Relaxed structures: Fm-3m KH(110) on Pnma CsPbBr3(010)

6 cells of KH(110) on 2 of CsPbBr3(010), with [1-10] along [001]; the film is strained by −0.1% and −0.2% in the plane and +0.2% along its normal. The learned potential PET-MAD placed the film on the substrate, for up to three pairs of terminations. DFT then relaxed up to 6 Å on each side of the interface, with the rest of the substrate held and the rest of the film rigid, and the same atoms of each slab alone.

The interface (48 Br, 16 Cs, 60 H, 60 K and 16 Pb atoms), relaxed in r2SCAN+rVV10:
200
Lattice="7.9385 0 0 0 16.858 0 0 0 56" pbc="T T F"
Br 0.334 0.029 7.33
Br 3.622 4.257 7.335
Br 0.334 8.458 7.33
Br 3.622 12.686 7.335
Cs 7.91 3.66 7.617
Cs 4.011 7.874 7.617
Cs 7.91 12.089 7.617
Cs 4.011 16.303 7.617
Br 5.485 1.664 9.936
Br 6.424 5.88 9.939
Br 5.485 10.093 9.936
Br 6.424 14.309 9.939
Pb 3.96 4.213 10.257
Pb 0.011 8.424 10.253
Pb 3.96 12.642 10.257
Pb 0.011 16.853 10.253
Br 1.503 2.573 10.726
Br 2.468 6.785 10.726
Br 1.503 11.002 10.726
Br 2.468 15.214 10.726
Cs 3.791 0.582 13.288
Br 4.482 4.184 13.288
Cs 0.179 4.796 13.288
Br 7.426 8.398 13.288
Cs 3.791 9.011 13.288
Br 4.482 12.613 13.288
Cs 0.179 13.225 13.288
Br 7.426 16.827 13.288
Br 1.507 2.561 15.819
Br 2.463 6.776 15.819
Br 1.507 10.99 15.819
Br 2.463 15.204 15.819
Pb 0 0 16.228
Pb 3.969 4.215 16.228
Pb 0 8.429 16.228
Pb 3.969 12.643 16.228
Br 5.476 1.653 16.636
Br 6.432 5.868 16.636
Br 5.476 10.083 16.636
Br 6.432 14.297 16.636
Br 0.513 0.031 19.167
Cs 7.76 3.633 19.167
Br 3.457 4.245 19.167
Cs 4.148 7.847 19.167
Br 0.513 8.46 19.167
Cs 7.76 12.062 19.167
Br 3.457 12.674 19.167
Cs 4.148 16.276 19.167
Br 5.476 1.653 21.698
Br 6.432 5.868 21.698
Br 5.476 10.083 21.698
Br 6.432 14.297 21.698
Pb 0 0 22.106
Pb 3.969 4.215 22.106
Pb 0 8.429 22.106
Pb 3.969 12.643 22.106
Br 1.507 2.561 22.514
Br 2.463 6.776 22.514
Br 1.507 10.99 22.514
Br 2.463 15.204 22.514
Cs 0.112 4.737 24.85
Cs 3.922 9.14 24.776
Br 7.504 8.483 25.005
Cs 7.934 13.151 25.024
Cs 3.835 0.389 25.124
Br 4.403 4.051 25.091
Br 4.261 12.7 25.064
Br 7.535 16.82 25.078
Br 2.533 6.917 27.137
Pb 7.893 7.739 28.124
Br 1.167 2.943 28.187
Br 1.55 14.564 28.228
Pb 3.687 4.595 28.316
Pb 3.584 12.154 28.346
Br 5.565 14.646 28.265
Pb 7.489 0.043 28.351
Br 5.299 9.737 28.385
Br 1.158 10.431 28.57
Br 5.005 1.679 28.692
H 0.78 7.54 29.917
Br 6.044 5.951 29.95
H 2.901 5.169 30.142
K 3.209 8.283 30.277
H 7.51 0.072 30.45
H 3.555 12.201 30.379
K 7.061 3.005 30.718
K 7.436 13.921 30.722
K 3.453 14.924 30.75
K 2.954 2.612 30.997
K 7.046 9.23 31.063
H 3.106 0.304 31.635
H 7.153 11.627 31.567
K 1.014 5.976 32.512
H 4.965 8.672 32.726
H 0.971 3.143 32.752
H 5.135 3.124 32.788
H 1.206 8.685 32.793
K 1.383 11.52 32.755
K 5.055 11.669 32.842
H 1.311 14.287 32.801
H 5.271 14.44 32.808
K 5.231 0.303 32.91
K 4.98 5.877 32.923
K 1.062 0.138 32.958
H 3.02 5.87 34.702
H 7.065 5.941 34.677
K 3.073 3.051 34.776
K 7.097 3.126 34.821
K 3.103 8.726 34.771
K 7.103 8.775 34.785
H 3.16 11.544 34.821
K 7.168 14.232 34.767
K 3.195 14.398 34.787
H 3.135 0.32 34.916
H 7.108 0.309 34.858
H 7.111 11.492 34.89
K 1.147 0.291 36.788
K 5.116 0.291 36.788
H 1.147 3.101 36.788
H 5.116 3.101 36.788
K 1.147 5.911 36.788
K 5.116 5.911 36.788
H 1.147 8.72 36.788
H 5.116 8.72 36.788
K 1.147 11.53 36.788
K 5.116 11.53 36.788
H 1.147 14.34 36.788
H 5.116 14.34 36.788
H 3.132 0.291 38.78
H 7.101 0.291 38.78
K 3.132 3.101 38.78
K 7.101 3.101 38.78
H 3.132 5.911 38.78
H 7.101 5.911 38.78
K 3.132 8.72 38.78
K 7.101 8.72 38.78
H 3.132 11.53 38.78
H 7.101 11.53 38.78
K 3.132 14.34 38.78
K 7.101 14.34 38.78
K 1.147 0.291 40.772
K 5.116 0.291 40.772
H 1.147 3.101 40.772
H 5.116 3.101 40.772
K 1.147 5.911 40.772
K 5.116 5.911 40.772
H 1.147 8.72 40.772
H 5.116 8.72 40.772
K 1.147 11.53 40.772
K 5.116 11.53 40.772
H 1.147 14.34 40.772
H 5.116 14.34 40.772
H 3.132 0.291 42.764
H 7.101 0.291 42.764
K 3.132 3.101 42.764
K 7.101 3.101 42.764
H 3.132 5.911 42.764
H 7.101 5.911 42.764
K 3.132 8.72 42.764
K 7.101 8.72 42.764
H 3.132 11.53 42.764
H 7.101 11.53 42.764
K 3.132 14.34 42.764
K 7.101 14.34 42.764
H 1.147 3.101 44.699
H 5.117 3.101 44.699
H 1.147 8.72 44.699
H 5.117 8.72 44.699
H 1.147 14.34 44.699
H 5.117 14.34 44.699
K 1.133 0.291 44.757
K 5.102 0.291 44.757
K 1.133 5.91 44.757
K 5.102 5.91 44.757
K 1.133 11.53 44.757
K 5.102 11.53 44.757
K 3.142 3.107 46.734
K 7.111 3.107 46.734
K 3.142 8.727 46.734
K 7.111 8.727 46.734
K 3.142 14.346 46.734
K 7.111 14.346 46.734
H 3.126 0.291 46.823
H 7.095 0.291 46.823
H 3.126 5.911 46.823
H 7.095 5.911 46.823
H 3.126 11.53 46.823
H 7.095 11.53 46.823
H 1.151 3.102 48.565
H 5.12 3.102 48.565
H 1.151 8.722 48.565
H 5.12 8.722 48.565
H 1.151 14.341 48.565
H 5.12 14.341 48.565
K 1.148 0.292 48.699
K 5.117 0.292 48.699
K 1.148 5.911 48.699
K 5.117 5.911 48.699
K 1.148 11.53 48.699
K 5.117 11.53 48.699

The strained slab of Fm-3m KH(110) alone (60 H and 60 K atoms), relaxed in r2SCAN+rVV10:
120
Lattice="7.9385 0 0 0 16.858 0 0 0 32" pbc="T T F"
K 3.137 3.104 7.105
K 7.114 3.093 7.108
K 3.14 8.732 7.106
K 7.113 8.705 7.106
K 3.141 14.347 7.108
K 7.111 14.328 7.103
H 3.136 0.298 7.221
H 7.106 0.282 7.215
H 3.134 5.92 7.214
H 7.103 5.898 7.218
H 3.141 11.538 7.219
H 7.114 11.518 7.216
K 1.154 0.293 9.039
K 5.13 0.289 9.034
H 1.15 3.099 8.973
H 5.117 3.099 8.972
K 1.158 5.909 9.039
K 5.12 5.909 9.032
H 1.15 8.719 8.973
H 5.119 8.717 8.969
K 1.167 11.533 9.039
K 5.133 11.53 9.033
H 1.148 14.34 8.97
H 5.12 14.339 8.971
K 3.14 3.102 11.021
K 7.106 3.107 11.021
K 3.138 8.72 11.021
K 7.102 8.727 11.009
K 3.142 14.341 11.018
K 7.108 14.344 11.02
H 3.138 0.291 11.062
H 7.106 0.294 11.064
H 3.138 5.91 11.062
H 7.106 5.913 11.062
H 3.142 11.531 11.063
H 7.11 11.534 11.062
K 1.156 0.295 12.986
K 5.125 0.295 12.986
H 1.156 3.104 12.986
H 5.125 3.104 12.986
K 1.156 5.914 12.986
K 5.125 5.914 12.986
H 1.156 8.724 12.986
H 5.125 8.724 12.986
K 1.156 11.533 12.986
K 5.125 11.533 12.986
H 1.156 14.343 12.986
H 5.125 14.343 12.986
H 3.14 0.295 14.978
H 7.109 0.295 14.978
K 3.14 3.104 14.978
K 7.109 3.104 14.978
H 3.14 5.914 14.978
H 7.109 5.914 14.978
K 3.14 8.724 14.978
K 7.109 8.724 14.978
H 3.14 11.533 14.978
H 7.109 11.533 14.978
K 3.14 14.343 14.978
K 7.109 14.343 14.978
K 1.156 0.295 16.97
K 5.125 0.295 16.97
H 1.156 3.104 16.97
H 5.125 3.104 16.97
K 1.156 5.914 16.97
K 5.125 5.914 16.97
H 1.156 8.724 16.97
H 5.125 8.724 16.97
K 1.156 11.533 16.97
K 5.125 11.533 16.97
H 1.156 14.343 16.97
H 5.125 14.343 16.97
H 3.14 0.295 18.962
H 7.109 0.295 18.962
K 3.14 3.104 18.962
K 7.109 3.104 18.962
H 3.14 5.914 18.962
H 7.109 5.914 18.962
K 3.14 8.724 18.962
K 7.109 8.724 18.962
H 3.14 11.533 18.962
H 7.109 11.533 18.962
K 3.14 14.343 18.962
K 7.109 14.343 18.962
H 1.156 3.104 20.897
H 5.125 3.104 20.897
H 1.156 8.724 20.897
H 5.125 8.724 20.897
H 1.156 14.343 20.897
H 5.125 14.343 20.897
K 1.142 0.294 20.955
K 5.111 0.294 20.955
K 1.142 5.913 20.955
K 5.111 5.913 20.955
K 1.142 11.533 20.955
K 5.111 11.533 20.955
K 3.151 3.111 22.932
K 7.12 3.111 22.932
K 3.151 8.73 22.932
K 7.12 8.73 22.932
K 3.151 14.349 22.932
K 7.12 14.349 22.932
H 3.134 0.295 23.021
H 7.103 0.295 23.021
H 3.134 5.914 23.021
H 7.103 5.914 23.021
H 3.134 11.534 23.021
H 7.103 11.534 23.021
H 1.16 3.106 24.763
H 5.129 3.106 24.763
H 1.16 8.725 24.763
H 5.129 8.725 24.763
H 1.16 14.344 24.763
H 5.129 14.344 24.763
K 1.157 0.295 24.897
K 5.126 0.295 24.897
K 1.157 5.914 24.897
K 5.126 5.914 24.897
K 1.157 11.534 24.897
K 5.126 11.534 24.897

The interface (48 Br, 16 Cs, 60 H, 60 K and 16 Pb atoms), relaxed in r2SCAN+rVV10:
200
Lattice="7.9385 0 0 0 16.858 0 0 0 56" pbc="T T F"
Br 1.505 2.503 7.478
Br 2.477 6.724 7.478
Br 1.505 10.932 7.478
Br 2.477 15.153 7.478
Pb 3.928 4.142 7.7
Pb 0.044 8.354 7.7
Pb 3.928 12.571 7.7
Pb 0.044 16.783 7.7
Br 5.606 1.722 8.259
Br 6.309 5.936 8.265
Br 5.606 10.151 8.259
Br 6.309 14.365 8.265
Br 0.515 0.004 10.526
Br 3.457 4.221 10.53
Br 0.515 8.433 10.526
Br 3.457 12.65 10.53
Cs 7.768 3.653 10.577
Cs 4.153 7.87 10.575
Cs 7.768 12.082 10.577
Cs 4.153 16.299 10.575
Br 5.476 1.653 13.123
Br 6.432 5.868 13.123
Br 5.476 10.083 13.123
Br 6.432 14.297 13.123
Pb 0 0 13.531
Pb 3.969 4.215 13.531
Pb 0 8.429 13.531
Pb 3.969 12.643 13.531
Br 1.507 2.561 13.939
Br 2.463 6.776 13.939
Br 1.507 10.99 13.939
Br 2.463 15.204 13.939
Cs 3.791 0.582 16.47
Br 4.482 4.184 16.47
Cs 0.179 4.796 16.47
Br 7.426 8.398 16.47
Cs 3.791 9.011 16.47
Br 4.482 12.613 16.47
Cs 0.179 13.225 16.47
Br 7.426 16.827 16.47
Br 1.507 2.561 19.001
Br 2.463 6.776 19.001
Br 1.507 10.99 19.001
Br 2.463 15.204 19.001
Pb 0 0 19.409
Pb 3.969 4.215 19.409
Pb 0 8.429 19.409
Pb 3.969 12.643 19.409
Br 5.476 1.653 19.817
Br 6.432 5.868 19.817
Br 5.476 10.083 19.817
Br 6.432 14.297 19.817
Br 0.513 0.031 22.349
Cs 7.76 3.633 22.349
Br 3.457 4.245 22.349
Cs 4.148 7.847 22.349
Br 0.513 8.46 22.349
Cs 7.76 12.062 22.349
Br 3.457 12.674 22.349
Cs 4.148 16.276 22.349
Br 5.471 10.05 24.773
Br 5.552 1.611 24.94
Br 6.443 14.273 24.919
Br 6.264 6.001 25.047
Pb 0.013 8.57 25.246
Pb 3.912 4.101 25.281
Br 1.448 11.093 25.313
Br 2.328 6.645 25.399
Pb 3.977 12.538 25.435
Pb 0.081 16.727 25.426
Br 1.414 2.612 25.936
Br 2.562 15.152 26.013
Cs 4.323 7.953 27.971
Cs 0.233 5.498 28.092
Cs 7.825 12.765 28.088
Cs 3.994 0.879 28.202
Br 7.849 9.045 28.228
Br 4.133 11.597 28.242
Br 4.218 4.397 28.251
Br 7.51 16.4 28.289
H 2.062 6.879 30.526
H 5.943 6.935 30.629
K 1.974 10.072 30.573
K 5.996 10.111 30.712
K 1.774 15.507 30.722
H 2.108 1.391 30.796
H 1.73 12.799 30.793
H 5.737 1.432 30.903
K 2.213 4.085 30.881
H 6.115 12.819 30.919
K 5.902 15.486 30.91
K 5.886 4.138 30.957
K 0.034 7.103 32.472
H 3.945 9.893 32.5
K 3.903 12.712 32.546
K 7.913 1.425 32.609
H 0.066 4.242 32.569
K 3.969 7.082 32.558
H 0.023 9.893 32.58
H 3.852 15.475 32.636
H 7.889 15.542 32.724
K 3.912 1.383 32.803
H 3.983 4.244 32.792
K 7.932 12.72 32.788
H 1.972 7.083 34.608
H 5.953 7.079 34.606
K 1.976 9.877 34.624
K 5.933 9.878 34.629
H 1.928 1.462 34.694
H 5.945 1.451 34.689
K 1.96 4.285 34.691
K 5.961 4.276 34.699
H 1.987 12.682 34.69
H 5.9 12.683 34.682
K 1.945 15.493 34.681
K 5.912 15.487 34.698
K 3.947 1.454 36.644
K 7.916 1.454 36.644
H 3.947 4.264 36.644
H 7.916 4.264 36.644
K 3.947 7.074 36.644
K 7.916 7.074 36.644
H 3.947 9.883 36.644
H 7.916 9.883 36.644
K 3.947 12.693 36.644
K 7.916 12.693 36.644
H 3.947 15.503 36.644
H 7.916 15.503 36.644
H 1.962 1.454 38.636
H 5.931 1.454 38.636
K 1.962 4.264 38.636
K 5.931 4.264 38.636
H 1.962 7.074 38.636
H 5.931 7.074 38.636
K 1.962 9.883 38.636
K 5.931 9.883 38.636
H 1.962 12.693 38.636
H 5.931 12.693 38.636
K 1.962 15.503 38.636
K 5.931 15.503 38.636
K 3.947 1.454 40.629
K 7.916 1.454 40.629
H 3.947 4.264 40.629
H 7.916 4.264 40.629
K 3.947 7.074 40.629
K 7.916 7.074 40.629
H 3.947 9.883 40.629
H 7.916 9.883 40.629
K 3.947 12.693 40.629
K 7.916 12.693 40.629
H 3.947 15.503 40.629
H 7.916 15.503 40.629
H 1.962 1.454 42.62
H 5.931 1.454 42.62
K 1.962 4.264 42.62
K 5.931 4.264 42.62
H 1.962 7.074 42.62
H 5.931 7.074 42.62
K 1.962 9.883 42.62
K 5.931 9.883 42.62
H 1.962 12.693 42.62
H 5.931 12.693 42.62
K 1.962 15.503 42.62
K 5.931 15.503 42.62
K 3.933 1.454 44.613
K 7.902 1.454 44.613
H 3.947 4.264 44.556
H 7.916 4.264 44.556
K 3.933 7.073 44.613
K 7.902 7.073 44.613
H 3.947 9.883 44.556
H 7.916 9.883 44.556
K 3.933 12.693 44.613
K 7.902 12.693 44.613
H 3.947 15.503 44.556
H 7.916 15.503 44.556
K 1.972 4.27 46.59
K 5.942 4.27 46.59
K 1.972 9.89 46.59
K 5.942 9.89 46.59
K 1.972 15.509 46.59
K 5.942 15.509 46.59
H 1.956 1.455 46.679
H 5.925 1.455 46.679
H 1.956 7.074 46.679
H 5.925 7.074 46.679
H 1.956 12.693 46.679
H 5.925 12.693 46.679
H 3.951 4.265 48.422
H 7.92 4.265 48.422
H 3.951 9.885 48.422
H 7.92 9.885 48.422
H 3.951 15.504 48.422
H 7.92 15.504 48.422
K 3.948 1.455 48.555
K 7.917 1.455 48.555
K 3.948 7.074 48.555
K 7.917 7.074 48.555
K 3.948 12.693 48.555
K 7.917 12.693 48.555
